Relaxed structures from a DFT study of N at the coincidence interface of Rh(111) with O-terminated α-quartz SiO2(0001)

They can include metastable forms and reference structures, such as a clean host or a free molecule. Learned potentials proposed many of the starting structures, and made any amorphous part.

A slab (NO48Rh91Si20, net moment 2.1 μB), relaxed in r2SCAN with the first 25 atoms held:
160
Lattice="9.4058 2.3273 0 -6.7184 6.982 0 0 0 39.36" pbc="T T F"
Si 6.759 2.801 15.211
Si -1.368 5.138 15.159
Si 3.538 5.823 15.162
Si 2.086 1.313 15.308
O 3.373 4.377 15.846
O -1.417 3.805 16.044
O 6.399 4.162 15.973
O -1.533 6.417 16.189
O -4.511 6.906 16.183
O 1.36 2.375 16.344
O -0.164 8.589 16.314
O 3.611 6.901 16.414
Rh -2.983 6.443 17.659
Rh 3.714 4.147 17.835
Rh -0.254 1.803 17.93
Rh 5.121 1.808 17.916
Rh 1.062 4.144 17.946
Rh 6.403 4.155 17.924
Rh -0.327 6.392 17.92
Rh 5.032 6.444 17.935
Rh -5.687 6.505 17.917
Rh 1.053 8.769 17.938
Rh 2.431 1.874 18.037
Rh -1.655 4.065 17.965
Rh 2.333 6.461 17.959
O -1.008 1.524 6.526
O 3.76 2.568 6.522
O -4.147 4.895 6.54
O 0.38 6.108 6.5
O 3.198 3.74 7.469
O -4.701 6.044 7.519
O -0.065 7.269 7.523
O -1.518 2.645 7.561
Si 0.859 6.035 8.043
Si -0.591 1.415 8.087
Si 4.126 2.56 8.099
Si -3.802 4.829 8.12
O 2.368 6.277 8.491
O 0.896 1.687 8.587
O 5.584 2.907 8.636
O -2.351 5.137 8.696
O 3.456 1.51 9.122
O 8.156 2.642 9.066
O 0.23 5.002 9.106
O 4.897 6.104 9.116
Si 1.97 1.364 9.743
Si 6.691 2.545 9.748
Si 3.394 5.96 9.692
Si -1.22 4.815 9.792
O 3.217 4.478 10.315
O -4.935 6.851 10.319
O -0.268 8.047 10.334
O -1.295 3.298 10.352
O 3.126 7.01 10.893
O 1.786 2.4 10.976
O 6.606 3.58 10.986
O -1.406 5.823 11.043
Si -5.677 6.042 11.511
Si -2.098 2.58 11.568
Si 2.478 3.737 11.56
Si -0.884 7.244 11.599
O -3.244 3.576 12.082
O 1.358 4.685 12.22
O 2.532 9.228 12.166
O -2.122 8.009 12.3
O 3.555 3.382 12.709
O -4.617 5.714 12.672
O 0.301 7.035 12.678
O -1.087 2.245 12.791
Si -3.703 4.545 13.283
Si -0.312 0.957 13.398
Si 4.353 2.175 13.425
Si 1.046 5.783 13.368
O 5.796 2.666 13.923
O 1.147 1.295 13.987
O -2.452 5.268 13.986
O 2.384 6.27 14.119
O 4.922 5.985 14.359
O 0.096 5.159 14.495
O 8.267 2.674 14.642
O 3.553 1.639 14.726
Rh 5.074 3.373 20.045
Rh 7.77 3.383 20.046
Rh 1.03 5.691 20.043
Rh 1.054 1.027 20.12
Rh 3.756 1.04 20.055
Rh -3.013 3.373 20.059
Rh -0.312 3.373 20.118
Rh 2.402 3.377 20.122
Rh -4.314 5.702 20.07
Rh -1.672 5.695 20.06
Rh 3.726 5.69 20.122
Rh -0.296 8.01 20.127
Rh 2.404 8.039 20.059
Rh -1.64 2.573 22.28
Rh 1.046 2.576 22.294
Rh 3.738 2.572 22.261
Rh 6.424 2.574 22.284
Rh 9.104 2.57 22.258
Rh -2.987 4.916 22.252
Rh -0.306 4.899 22.292
Rh 2.389 4.908 22.282
Rh 5.078 4.9 22.265
Rh -4.326 7.228 22.269
Rh -1.63 7.231 22.293
Rh 1.041 7.223 22.273
Rh 3.731 7.227 22.295
Rh -0.296 1.798 24.472
Rh 2.394 1.793 24.48
Rh 5.076 1.797 24.482
Rh -1.648 4.133 24.48
Rh 1.044 4.13 24.477
Rh 3.734 4.121 24.464
Rh 6.421 4.128 24.466
Rh -5.672 6.454 24.473
Rh -2.987 6.455 24.474
Rh -0.297 6.457 24.485
Rh 2.392 6.459 24.474
Rh 5.077 6.455 24.469
Rh 1.044 8.783 24.474
Rh 1.05 1.027 26.678
Rh 3.737 1.03 26.69
Rh -0.29 3.349 26.684
Rh -2.979 3.355 26.662
Rh 2.386 3.361 26.672
Rh 5.074 3.359 26.655
Rh 7.767 3.357 26.671
Rh -4.331 5.681 26.678
Rh -1.635 5.677 26.676
Rh 1.043 5.687 26.673
Rh 3.727 5.683 26.676
Rh -0.3 8.017 26.706
Rh 2.386 8.016 26.675
Rh -1.628 2.584 28.842
Rh 2.378 4.91 28.84
Rh 5.078 4.95 28.805
Rh 1.066 2.567 28.86
Rh 3.744 2.558 28.891
Rh 6.412 2.564 28.896
Rh 9.094 2.576 28.851
Rh -2.978 4.895 28.854
Rh -0.296 4.896 28.86
Rh -4.327 7.218 28.862
Rh -1.641 7.204 28.872
Rh 1.044 7.222 28.866
Rh 3.73 7.23 28.858
N 5.082 2.842 30.446
Rh 2.352 1.736 31.048
Rh -0.302 1.786 31.008
Rh -1.644 4.121 31.008
Rh 1.053 4.11 31.008
Rh -5.697 6.436 31.016
Rh -3.022 6.413 31.021
Rh -0.253 6.411 31.03
Rh 2.407 6.436 31.011
Rh 5.076 6.474 31.019
Rh 3.681 4.128 31.065
Rh 6.47 4.15 31.057
Rh 1.076 8.727 31.052
Rh 5.076 1.501 31.686
